Relaxed structures from a DFT study of C at the coincidence interface of Ru(0001) with N-terminated wurtzite AlN(000-1)

They can include metastable forms and reference structures, such as a clean host or a free molecule. Learned potentials proposed many of the starting structures, and made any amorphous part.

A periodic cell (Al36CN36Ru84), relaxed in r2SCAN with the first 30 atoms held:
157
Lattice="8.1129 4.684 0 -8.1129 4.684 0 0 0 25.2926" pbc="T T T"
N 0.906 1.561 21.113
N -1.788 3.129 21.113
N 3.62 3.129 21.113
N -4.504 4.696 21.113
N 0.905 4.696 21.113
N 6.314 4.696 21.113
N -1.799 6.245 21.113
N 3.61 6.245 21.113
N 0.916 7.813 21.113
Al -2.707 1.585 21.735
Al 2.702 1.585 21.735
Al -5.381 3.128 21.735
Al 0.028 3.128 21.735
Al -2.707 4.673 21.735
Al 2.701 4.673 21.735
Al -0.002 6.269 21.735
Al -2.676 7.812 21.735
Al -0.003 9.357 21.735
Ru 0.454 0.797 24.233
Ru -3.598 3.129 24.205
Ru -0.901 3.12 24.233
Ru 1.81 3.129 24.205
Ru 4.508 3.12 24.233
Ru -4.94 5.469 24.233
Ru -2.25 5.481 24.233
Ru 0.469 5.469 24.233
Ru 3.159 5.481 24.233
Ru 5.878 5.469 24.233
Ru -0.894 7.813 24.205
Ru 1.803 7.804 24.233
Ru -0.892 1.567 1.01
Ru 1.833 1.571 1.01
Ru -4.958 3.89 1.011
Ru -2.259 3.928 1.014
Ru 0.45 3.889 1.014
Ru 3.15 3.927 1.014
Ru 5.86 3.89 1.014
Ru -3.597 6.251 1.011
Ru -0.871 6.255 1.013
Ru 1.812 6.252 1.01
Ru 4.537 6.256 1.014
Ru 0.446 8.611 1.011
Ru 0.467 0.794 3.132
Ru -3.598 3.131 3.125
Ru -0.901 3.128 3.126
Ru 1.811 3.127 3.125
Ru 4.508 3.129 3.125
Ru -4.946 5.463 3.131
Ru -2.24 5.479 3.126
Ru 0.465 5.465 3.126
Ru 3.169 5.478 3.126
Ru 5.872 5.465 3.125
Ru -0.89 7.814 3.125
Ru 1.803 7.815 3.131
Ru -0.892 1.568 5.262
Ru 1.814 1.568 5.278
Ru -4.949 3.91 5.278
Ru -2.241 3.913 5.272
Ru 0.456 3.911 5.272
Ru 3.168 3.912 5.272
Ru 5.866 3.912 5.27
Ru -0.89 6.249 5.272
Ru 4.518 6.249 5.272
Ru -3.594 6.252 5.261
Ru 1.813 6.251 5.262
Ru 0.461 8.595 5.278
Ru 0.448 0.785 7.404
Ru -3.589 3.124 7.378
Ru -0.889 3.129 7.41
Ru 1.813 3.139 7.378
Ru 4.528 3.13 7.41
Ru -4.943 5.483 7.404
Ru -2.244 5.469 7.411
Ru 0.461 5.473 7.41
Ru 3.16 5.462 7.411
Ru 5.864 5.48 7.41
Ru -0.902 7.809 7.379
Ru 1.822 7.804 7.404
Ru -0.914 1.58 9.536
Ru 1.789 1.641 9.512
Ru -4.87 3.897 9.512
Ru -2.23 3.893 9.539
Ru 0.47 3.93 9.537
Ru 3.18 3.879 9.542
Ru 5.89 3.938 9.54
Ru -0.911 6.25 9.537
Ru 1.818 6.227 9.537
Ru -3.573 6.269 9.536
Ru 4.485 6.256 9.541
Ru 0.412 8.535 9.513
C -6.299 4.69 10.76
Ru -3.529 3.114 11.582
Ru -0.757 3.122 11.602
Ru 1.794 3.196 11.582
Ru 4.67 3.151 11.599
Ru 3.108 5.331 11.598
Ru -2.315 5.362 11.602
Ru 0.401 5.59 11.602
Ru 5.777 5.593 11.599
Ru -0.938 7.765 11.58
Ru 0.291 0.679 11.744
Ru -4.956 5.674 11.745
Ru 1.995 7.72 11.745
N -2.695 1.559 13.689
N -0.002 3.127 13.687
N 5.405 3.129 13.691
N -2.696 4.697 13.685
N 2.714 4.696 13.688
N 0.01 6.245 13.686
N 0.001 0.05 13.759
N -5.363 6.233 13.76
N 2.674 7.787 13.762
Al -1.794 3.126 14.241
Al 0.907 4.693 14.241
Al -1.801 6.25 14.241
Al 0.927 1.589 14.274
Al 3.62 3.135 14.259
Al -4.493 4.661 14.274
Al 6.305 4.694 14.258
Al 3.613 6.24 14.259
Al 0.878 7.819 14.273
N -1.799 3.128 16.149
N 0.909 4.688 16.149
N -1.796 6.253 16.149
N 0.917 1.579 16.171
N 3.612 3.133 16.161
N -4.495 4.676 16.171
N 6.313 4.688 16.161
N 3.615 6.249 16.161
N 0.892 7.814 16.171
Al 0.003 0.014 16.736
Al -2.698 1.567 16.737
Al 0.005 3.133 16.736
Al 5.415 3.128 16.737
Al -2.694 4.688 16.736
Al 2.71 4.689 16.737
Al -5.394 6.249 16.736
Al 0.003 6.248 16.736
Al 2.704 7.806 16.736
N 0.005 0.008 18.635
N -2.698 1.57 18.634
N 2.713 1.567 18.635
N -5.403 3.126 18.635
N 0.007 3.131 18.633
N 5.418 3.128 18.634
N -2.696 4.688 18.634
N 2.709 4.688 18.635
N 0.005 6.25 18.634
Al 0.908 1.566 19.211
Al -1.792 3.129 19.214
Al 3.616 3.128 19.213
Al -4.501 4.69 19.211
Al 0.906 4.693 19.214
Al 6.315 4.693 19.213
Al -1.798 6.248 19.214
Al 3.61 6.248 19.213
Al 0.909 7.813 19.211

A periodic cell (Al36N36Ru84), relaxed in r2SCAN with the first 30 atoms held:
156
Lattice="8.1129 4.684 0 -8.1129 4.684 0 0 0 25.2926" pbc="T T T"
N 0.906 1.561 21.113
N -1.788 3.129 21.113
N 3.62 3.129 21.113
N -4.504 4.696 21.113
N 0.905 4.696 21.113
N 6.314 4.696 21.113
N -1.799 6.245 21.113
N 3.61 6.245 21.113
N 0.916 7.813 21.113
Al -2.707 1.585 21.735
Al 2.702 1.585 21.735
Al -5.381 3.128 21.735
Al 0.028 3.128 21.735
Al -2.707 4.673 21.735
Al 2.701 4.673 21.735
Al -0.002 6.269 21.735
Al -2.676 7.812 21.735
Al -0.003 9.357 21.735
Ru 0.454 0.797 24.233
Ru -3.598 3.129 24.205
Ru -0.901 3.12 24.233
Ru 1.81 3.129 24.205
Ru 4.508 3.12 24.233
Ru -4.94 5.469 24.233
Ru -2.25 5.481 24.233
Ru 0.469 5.469 24.233
Ru 3.159 5.481 24.233
Ru 5.878 5.469 24.233
Ru -0.894 7.813 24.205
Ru 1.803 7.804 24.233
Ru -0.895 1.57 1.021
Ru 1.831 1.575 1.017
Ru -4.96 3.892 1.018
Ru -2.262 3.93 1.018
Ru 0.449 3.892 1.018
Ru 3.147 3.93 1.018
Ru 5.858 3.892 1.018
Ru -3.599 6.254 1.021
Ru -0.873 6.259 1.017
Ru 1.81 6.254 1.021
Ru 4.536 6.259 1.017
Ru 0.442 8.614 1.018
Ru 0.462 0.799 3.136
Ru -3.6 3.136 3.138
Ru -0.904 3.136 3.135
Ru 1.808 3.135 3.138
Ru 4.505 3.136 3.135
Ru -4.95 5.47 3.135
Ru -2.242 5.483 3.135
Ru 0.458 5.47 3.135
Ru 3.166 5.483 3.135
Ru 5.867 5.47 3.135
Ru -0.896 7.819 3.138
Ru 1.801 7.82 3.135
Ru -0.898 1.576 5.274
Ru 1.806 1.575 5.28
Ru -4.956 3.919 5.279
Ru -2.25 3.918 5.279
Ru 0.453 3.918 5.279
Ru 3.159 3.918 5.28
Ru 5.862 3.919 5.279
Ru -3.603 6.26 5.274
Ru -0.898 6.26 5.28
Ru 1.806 6.26 5.274
Ru 4.51 6.26 5.279
Ru 0.454 8.602 5.28
Ru 0.446 0.793 7.425
Ru -3.604 3.139 7.426
Ru -0.891 3.136 7.424
Ru 1.804 3.139 7.426
Ru 4.517 3.136 7.424
Ru -4.956 5.49 7.424
Ru -2.258 5.477 7.425
Ru 0.453 5.49 7.424
Ru 3.15 5.477 7.425
Ru 5.862 5.49 7.424
Ru -0.9 7.823 7.426
Ru 1.813 7.82 7.424
Ru 1.775 1.569 9.548
Ru -2.228 3.901 9.547
Ru 3.18 3.901 9.547
Ru -4.952 3.953 9.545
Ru 0.457 3.953 9.545
Ru 5.865 3.953 9.545
Ru -0.929 6.253 9.548
Ru 4.479 6.253 9.548
Ru 0.476 8.585 9.547
Ru -0.9 1.579 9.565
Ru -3.604 6.263 9.564
Ru 1.804 6.263 9.565
Ru 0.377 0.672 11.613
Ru -3.606 3.146 11.557
Ru -0.751 3.137 11.612
Ru 1.802 3.146 11.557
Ru 4.658 3.137 11.612
Ru -2.328 5.356 11.613
Ru 3.081 5.356 11.613
Ru -5.029 5.615 11.615
Ru 0.38 5.615 11.615
Ru 5.788 5.615 11.615
Ru -0.902 7.83 11.557
Ru 1.953 7.821 11.612
N 0.009 0.024 13.683
N -2.686 1.554 13.687
N -0.012 3.125 13.683
N 5.396 3.125 13.683
N -2.695 4.708 13.683
N 2.714 4.708 13.683
N -5.39 6.238 13.687
N 0.018 6.238 13.687
N 2.692 7.809 13.683
Al 0.911 1.572 14.237
Al -1.803 3.131 14.237
Al 3.605 3.131 14.237
Al -4.5 4.685 14.237
Al 0.908 4.685 14.237
Al 6.317 4.685 14.237
Al -1.794 6.256 14.237
Al 3.615 6.256 14.237
Al 0.901 7.815 14.237
N 0.911 1.572 16.144
N -1.802 3.13 16.143
N 3.606 3.13 16.143
N -4.499 4.685 16.144
N 0.91 4.685 16.144
N 6.318 4.685 16.144
N -1.794 6.256 16.144
N 3.615 6.256 16.144
N 0.902 7.814 16.143
Al 0.007 0.008 16.724
Al -2.697 1.566 16.723
Al 2.712 1.566 16.723
Al -5.405 3.129 16.723
Al 0.004 3.129 16.724
Al 5.413 3.129 16.724
Al -2.697 4.692 16.724
Al 2.711 4.692 16.724
Al 0.008 6.25 16.723
N 0.006 0.006 18.626
N -2.698 1.568 18.626
N 2.711 1.568 18.625
N -5.401 3.129 18.626
N 0.007 3.129 18.626
N 5.416 3.129 18.626
N -2.698 4.69 18.626
N 2.711 4.69 18.626
N 0.007 6.252 18.626
Al 0.907 1.565 19.208
Al -1.793 3.129 19.208
Al 3.615 3.129 19.208
Al -4.502 4.693 19.208
Al 0.907 4.693 19.208
Al 6.316 4.693 19.208
Al -1.797 6.249 19.208
Al 3.611 6.249 19.208
Al 0.911 7.813 19.208

A slab (Al36CN36Ru84, net moment 1.7 μB), relaxed in r2SCAN with the first 30 atoms held:
157
Lattice="8.1129 4.684 0 -8.1129 4.684 0 0 0 36.14" pbc="T T F"
N 0.907 1.561 13.848
N -1.787 3.129 13.848
N 3.621 3.129 13.848
N -4.502 4.696 13.848
N 0.906 4.696 13.848
N 6.315 4.696 13.848
N -1.798 6.245 13.848
N 3.611 6.245 13.848
N 0.917 7.813 13.848
Al -2.706 1.585 14.47
Al 2.703 1.585 14.47
Al -5.38 3.128 14.47
Al 0.029 3.128 14.47
Al -2.706 4.672 14.47
Al 2.702 4.672 14.47
Al -0.001 6.269 14.47
Al -2.675 7.812 14.47
Al -0.002 9.356 14.47
Ru -3.597 3.128 16.94
Ru 1.811 3.128 16.94
Ru -0.893 7.812 16.94
Ru 0.455 0.797 16.967
Ru -0.9 3.12 16.967
Ru 4.509 3.12 16.967
Ru -4.939 5.469 16.967
Ru -2.249 5.481 16.967
Ru 0.47 5.468 16.967
Ru 3.16 5.481 16.967
Ru 5.879 5.468 16.967
Ru 1.804 7.804 16.967
C 1.946 3.128 6.245
N 0.594 3.128 6.326
N 2.645 1.906 6.455
N 2.645 4.35 6.455
N -2.724 4.733 6.503
N 5.389 6.208 6.504
N -5.403 3.129 6.574
N -8.082 4.676 6.556
N 0.032 6.264 6.556
N -2.561 7.812 6.683
Al -2.067 3.128 6.934
Al -4.489 4.704 6.888
Al 6.394 4.76 6.943
Al -1.719 6.181 6.943
Al 3.624 6.237 6.888
Al 0.884 7.812 6.936
Al 0.874 1.432 7.068
Al 0.874 4.824 7.068
Al 3.842 3.128 7.208
N -1.771 3.128 8.839
N -4.534 4.732 8.85
N 3.579 6.209 8.85
N 0.914 1.581 8.947
N 0.914 4.676 8.947
N 6.319 4.677 8.934
N -1.794 6.264 8.934
N 0.913 7.812 8.94
N 3.65 3.128 9.032
Al -5.405 3.129 9.391
Al -2.708 4.703 9.385
Al 5.405 6.238 9.385
Al 0.01 6.266 9.445
Al 0.01 9.359 9.445
Al 2.707 1.565 9.507
Al -0.002 3.128 9.478
Al 2.707 4.692 9.507
Al -2.643 7.812 9.529
N -2.703 1.574 11.34
N -5.386 3.129 11.347
N -2.703 4.683 11.34
N 0.009 0.007 11.38
N 2.711 1.566 11.404
N 0.001 3.128 11.386
N 2.711 4.691 11.404
N 0.009 6.25 11.38
N -2.681 7.812 11.422
Al 0.902 1.562 11.934
Al -1.805 3.129 11.918
Al 3.624 3.129 11.939
Al -4.497 4.683 11.924
Al 0.902 4.695 11.934
Al 6.321 4.706 11.925
Al -1.792 6.235 11.925
Al 3.616 6.258 11.924
Al 0.921 7.812 11.908
Ru -0.892 1.567 19.045
Ru 1.835 1.571 19.042
Ru -4.957 3.888 19.042
Ru -2.259 3.928 19.042
Ru 0.452 3.888 19.043
Ru 3.149 3.928 19.042
Ru 5.861 3.888 19.043
Ru -3.596 6.251 19.045
Ru -0.869 6.255 19.042
Ru 1.812 6.251 19.045
Ru 4.539 6.255 19.042
Ru 0.445 8.612 19.042
Ru 0.466 0.794 21.161
Ru -3.597 3.128 21.162
Ru -0.903 3.129 21.161
Ru 1.812 3.128 21.162
Ru 4.506 3.129 21.161
Ru -4.946 5.462 21.161
Ru -2.239 5.478 21.161
Ru 0.463 5.462 21.161
Ru 3.17 5.478 21.161
Ru 5.871 5.462 21.161
Ru -0.893 7.812 21.162
Ru 1.802 7.813 21.161
Ru -0.893 1.566 23.307
Ru 1.813 1.567 23.308
Ru -4.951 3.907 23.307
Ru -2.247 3.91 23.308
Ru 0.458 3.907 23.307
Ru 3.162 3.91 23.308
Ru 5.867 3.907 23.307
Ru -3.598 6.25 23.307
Ru -0.892 6.251 23.308
Ru 1.811 6.25 23.306
Ru 4.517 6.251 23.308
Ru 0.458 8.594 23.308
Ru 0.459 0.785 25.447
Ru -3.597 3.129 25.447
Ru -0.891 3.128 25.447
Ru 1.811 3.129 25.447
Ru 4.517 3.128 25.447
Ru -4.95 5.471 25.447
Ru -2.246 5.469 25.447
Ru 0.459 5.471 25.447
Ru 3.163 5.469 25.447
Ru 5.867 5.471 25.447
Ru -0.893 7.813 25.447
Ru 1.813 7.812 25.447
Ru -0.891 1.569 27.58
Ru 1.814 1.568 27.581
Ru -4.947 3.91 27.581
Ru -2.243 3.911 27.581
Ru 0.462 3.91 27.581
Ru 3.166 3.911 27.581
Ru 5.871 3.91 27.581
Ru -3.595 6.253 27.58
Ru -0.89 6.252 27.581
Ru 1.814 6.253 27.58
Ru 4.518 6.252 27.581
Ru 0.462 8.595 27.581
Ru 0.463 0.788 29.626
Ru -3.595 3.13 29.626
Ru -0.891 3.13 29.626
Ru 1.814 3.13 29.626
Ru 4.518 3.13 29.626
Ru -4.946 5.471 29.626
Ru -2.241 5.472 29.626
Ru 0.462 5.471 29.626
Ru 3.167 5.472 29.626
Ru 5.871 5.471 29.626
Ru -0.89 7.814 29.625
Ru 1.814 7.814 29.626

A slab (Al36N36Ru84, net moment 5.8 μB), relaxed in r2SCAN with the first 30 atoms held:
156
Lattice="8.1129 4.684 0 -8.1129 4.684 0 0 0 36.14" pbc="T T F"
N 0.907 1.561 13.848
N -1.787 3.129 13.848
N 3.621 3.129 13.848
N -4.502 4.696 13.848
N 0.906 4.696 13.848
N 6.315 4.696 13.848
N -1.798 6.245 13.848
N 3.611 6.245 13.848
N 0.917 7.813 13.848
Al -2.706 1.585 14.47
Al 2.703 1.585 14.47
Al -5.38 3.128 14.47
Al 0.029 3.128 14.47
Al -2.706 4.672 14.47
Al 2.702 4.672 14.47
Al -0.001 6.269 14.47
Al -2.675 7.812 14.47
Al -0.002 9.356 14.47
Ru -3.597 3.128 16.94
Ru 1.811 3.128 16.94
Ru -0.893 7.812 16.94
Ru 0.455 0.797 16.967
Ru -0.9 3.12 16.967
Ru 4.509 3.12 16.967
Ru -4.939 5.469 16.967
Ru -2.249 5.481 16.967
Ru 0.47 5.468 16.967
Ru 3.16 5.481 16.967
Ru 5.879 5.468 16.967
Ru 1.804 7.804 16.967
N 0.008 0.005 6.503
N -2.695 4.69 6.503
N 2.713 4.69 6.503
N -2.696 1.567 6.648
N 2.713 1.567 6.648
N -5.4 3.128 6.647
N 0.009 3.128 6.648
N 5.418 3.128 6.647
N 0.009 6.251 6.647
Al 0.874 1.504 6.974
Al -1.831 3.191 6.974
Al 3.578 3.191 6.974
Al -4.426 4.69 6.974
Al 0.982 4.69 6.974
Al 6.391 4.69 6.974
Al -1.83 6.188 6.974
Al 3.578 6.188 6.974
Al 0.874 7.875 6.974
N 0.917 1.579 8.922
N -1.786 3.116 8.922
N 3.622 3.116 8.921
N -4.513 4.69 8.922
N 0.896 4.69 8.922
N 6.304 4.69 8.921
N -1.787 6.263 8.921
N 3.621 6.263 8.922
N 0.918 7.8 8.921
Al 0.008 0.005 9.429
Al -2.696 4.689 9.429
Al 2.713 4.689 9.429
Al -2.696 1.568 9.467
Al 2.713 1.568 9.467
Al -5.399 3.128 9.467
Al 0.009 3.129 9.468
Al 5.418 3.129 9.468
Al 0.008 6.252 9.467
N 0.008 0.004 11.364
N -2.697 1.569 11.383
N 2.712 1.569 11.383
N -5.398 3.129 11.383
N 0.011 3.128 11.384
N 5.419 3.129 11.384
N -2.697 4.688 11.364
N 2.712 4.688 11.364
N 0.008 6.253 11.383
Al 0.907 1.562 11.928
Al -1.792 3.131 11.928
Al 3.616 3.131 11.928
Al -4.498 4.693 11.928
Al 0.911 4.693 11.928
Al 6.319 4.693 11.928
Al -1.797 6.246 11.927
Al 3.612 6.246 11.928
Al 0.912 7.815 11.927
Ru -0.892 1.567 19.046
Ru 1.835 1.571 19.042
Ru -4.957 3.888 19.043
Ru -2.259 3.928 19.043
Ru 0.452 3.888 19.043
Ru 3.149 3.928 19.042
Ru 5.861 3.888 19.043
Ru -3.596 6.251 19.045
Ru -0.869 6.255 19.042
Ru 1.812 6.251 19.045
Ru 4.539 6.255 19.042
Ru 0.445 8.612 19.043
Ru 0.466 0.794 21.161
Ru -3.597 3.128 21.162
Ru -0.903 3.129 21.161
Ru 1.812 3.128 21.162
Ru 4.506 3.129 21.161
Ru -4.946 5.462 21.161
Ru -2.239 5.478 21.161
Ru 0.463 5.462 21.161
Ru 3.17 5.478 21.161
Ru 5.871 5.462 21.161
Ru -0.892 7.812 21.162
Ru 1.802 7.813 21.161
Ru -0.893 1.566 23.307
Ru 1.813 1.567 23.308
Ru -4.951 3.907 23.307
Ru -2.247 3.91 23.308
Ru 0.458 3.907 23.307
Ru 3.162 3.91 23.308
Ru 5.867 3.907 23.307
Ru -3.597 6.25 23.307
Ru -0.891 6.251 23.308
Ru 1.811 6.25 23.307
Ru 4.517 6.251 23.308
Ru 0.458 8.594 23.308
Ru 0.459 0.785 25.447
Ru -3.597 3.129 25.447
Ru -0.891 3.128 25.447
Ru 1.811 3.129 25.447
Ru 4.517 3.128 25.447
Ru -4.95 5.471 25.447
Ru -2.246 5.469 25.447
Ru 0.459 5.471 25.447
Ru 3.163 5.469 25.447
Ru 5.867 5.471 25.447
Ru -0.893 7.813 25.447
Ru 1.813 7.812 25.447
Ru -0.89 1.569 27.581
Ru 1.814 1.568 27.581
Ru -4.947 3.91 27.581
Ru -2.243 3.911 27.581
Ru 0.462 3.91 27.581
Ru 3.166 3.911 27.581
Ru 5.871 3.91 27.581
Ru -3.595 6.253 27.581
Ru -0.89 6.252 27.581
Ru 1.814 6.253 27.581
Ru 4.518 6.252 27.581
Ru 0.462 8.595 27.581
Ru 0.463 0.788 29.626
Ru -3.595 3.13 29.626
Ru -0.89 3.13 29.626
Ru 1.814 3.13 29.626
Ru 4.518 3.13 29.626
Ru -4.946 5.471 29.626
Ru -2.241 5.473 29.626
Ru 0.462 5.471 29.626
Ru 3.167 5.473 29.626
Ru 5.871 5.471 29.626
Ru -0.89 7.814 29.626
Ru 1.814 7.814 29.626

A slab (Al36CN36Ru84, net moment 5.8 μB), relaxed in r2SCAN with the first 30 atoms held:
157
Lattice="8.1129 4.684 0 -8.1129 4.684 0 0 0 36.14" pbc="T T F"
N 0.907 1.561 13.848
N -1.787 3.129 13.848
N 3.621 3.129 13.848
N -4.502 4.696 13.848
N 0.906 4.696 13.848
N 6.315 4.696 13.848
N -1.798 6.245 13.848
N 3.611 6.245 13.848
N 0.917 7.813 13.848
Al -2.706 1.585 14.47
Al 2.703 1.585 14.47
Al -5.38 3.128 14.47
Al 0.029 3.128 14.47
Al -2.706 4.672 14.47
Al 2.702 4.672 14.47
Al -0.001 6.269 14.47
Al -2.675 7.812 14.47
Al -0.002 9.356 14.47
Ru -3.597 3.128 16.94
Ru 1.811 3.128 16.94
Ru -0.893 7.812 16.94
Ru 0.455 0.797 16.967
Ru -0.9 3.12 16.967
Ru 4.509 3.12 16.967
Ru -4.939 5.469 16.967
Ru -2.249 5.481 16.967
Ru 0.47 5.468 16.967
Ru 3.16 5.481 16.967
Ru 5.879 5.468 16.967
Ru 1.804 7.804 16.967
N 0.009 0.006 6.504
N -2.696 4.69 6.504
N 2.713 4.69 6.504
N -2.696 1.567 6.648
N 2.713 1.567 6.648
N -5.4 3.128 6.648
N 0.009 3.128 6.648
N 5.417 3.128 6.648
N 0.009 6.251 6.648
Al 0.874 1.505 6.975
Al -1.83 3.191 6.975
Al 3.579 3.191 6.975
Al -4.427 4.69 6.975
Al 0.982 4.69 6.975
Al 6.39 4.69 6.975
Al -1.83 6.189 6.975
Al 3.578 6.189 6.975
Al 0.874 7.875 6.975
N 0.917 1.579 8.922
N -1.787 3.116 8.922
N 3.622 3.116 8.922
N -4.513 4.69 8.922
N 0.896 4.69 8.922
N 6.304 4.69 8.922
N -1.787 6.263 8.922
N 3.621 6.263 8.922
N 0.918 7.8 8.922
Al 0.008 0.005 9.43
Al -2.696 4.689 9.429
Al 2.713 4.689 9.429
Al -2.696 1.568 9.468
Al 2.713 1.568 9.468
Al -5.399 3.129 9.468
Al 0.009 3.128 9.468
Al 5.418 3.129 9.468
Al 0.008 6.252 9.468
N 0.008 0.004 11.364
N -2.697 1.569 11.384
N 2.712 1.569 11.384
N -5.398 3.129 11.384
N 0.011 3.129 11.384
N 5.419 3.129 11.384
N -2.697 4.688 11.364
N 2.712 4.688 11.364
N 0.008 6.253 11.384
Al 0.907 1.562 11.928
Al -1.792 3.131 11.928
Al 3.616 3.131 11.928
Al -4.498 4.693 11.928
Al 0.911 4.693 11.928
Al 6.319 4.693 11.928
Al -1.797 6.246 11.928
Al 3.611 6.246 11.928
Al 0.912 7.815 11.928
Ru -0.892 1.564 19.047
Ru 1.837 1.569 19.043
Ru -4.955 3.885 19.032
Ru -2.258 3.924 19.043
Ru 0.453 3.885 19.044
Ru 3.151 3.923 19.043
Ru 5.862 3.884 19.043
Ru -3.595 6.248 19.046
Ru 1.813 6.248 19.045
Ru -0.867 6.253 19.044
Ru 4.541 6.253 19.042
Ru 0.446 8.608 19.043
Ru 0.469 0.789 21.157
Ru -3.596 3.124 21.168
Ru -0.9 3.123 21.162
Ru 1.816 3.123 21.163
Ru 4.508 3.124 21.161
Ru -4.943 5.455 21.166
Ru -2.236 5.472 21.156
Ru 0.465 5.458 21.161
Ru 3.173 5.473 21.157
Ru 5.875 5.457 21.161
Ru -0.889 7.806 21.163
Ru 1.807 7.809 21.166
Ru -0.89 1.558 23.303
Ru 1.817 1.559 23.313
Ru -4.946 3.9 23.302
Ru -2.242 3.902 23.313
Ru 0.462 3.899 23.303
Ru 3.166 3.901 23.304
Ru 5.871 3.899 23.303
Ru -3.593 6.242 23.312
Ru -0.886 6.244 23.305
Ru 1.815 6.242 23.311
Ru 4.521 6.243 23.314
Ru 0.462 8.586 23.312
Ru 0.465 0.774 25.433
Ru -0.889 3.12 25.447
Ru 1.817 3.115 25.446
Ru 4.523 3.115 25.447
Ru -2.241 5.459 25.433
Ru 0.468 5.464 25.446
Ru 3.168 5.46 25.433
Ru 5.87 5.463 25.446
Ru -0.884 7.804 25.446
Ru -3.59 3.117 25.452
Ru -4.944 5.463 25.453
Ru 1.817 7.801 25.453
Ru -0.89 1.56 27.576
Ru 1.819 1.557 27.589
Ru -4.94 3.899 27.551
Ru -2.236 3.9 27.589
Ru 0.468 3.899 27.571
Ru 3.172 3.893 27.576
Ru 5.877 3.898 27.571
Ru -3.587 6.241 27.588
Ru -0.878 6.244 27.576
Ru 1.82 6.24 27.588
Ru 4.525 6.24 27.589
Ru 0.467 8.583 27.589
Ru 0.412 0.808 29.62
Ru -0.886 3.113 29.63
Ru 1.824 3.118 29.631
Ru 4.52 3.118 29.631
Ru 3.173 5.394 29.62
Ru -2.178 5.492 29.619
Ru 0.466 5.462 29.63
Ru 5.88 5.462 29.631
Ru -0.883 7.797 29.63
Ru -3.506 3.07 29.695
Ru -4.939 5.554 29.695
Ru 1.735 7.752 29.695
C -4.941 3.898 30.657
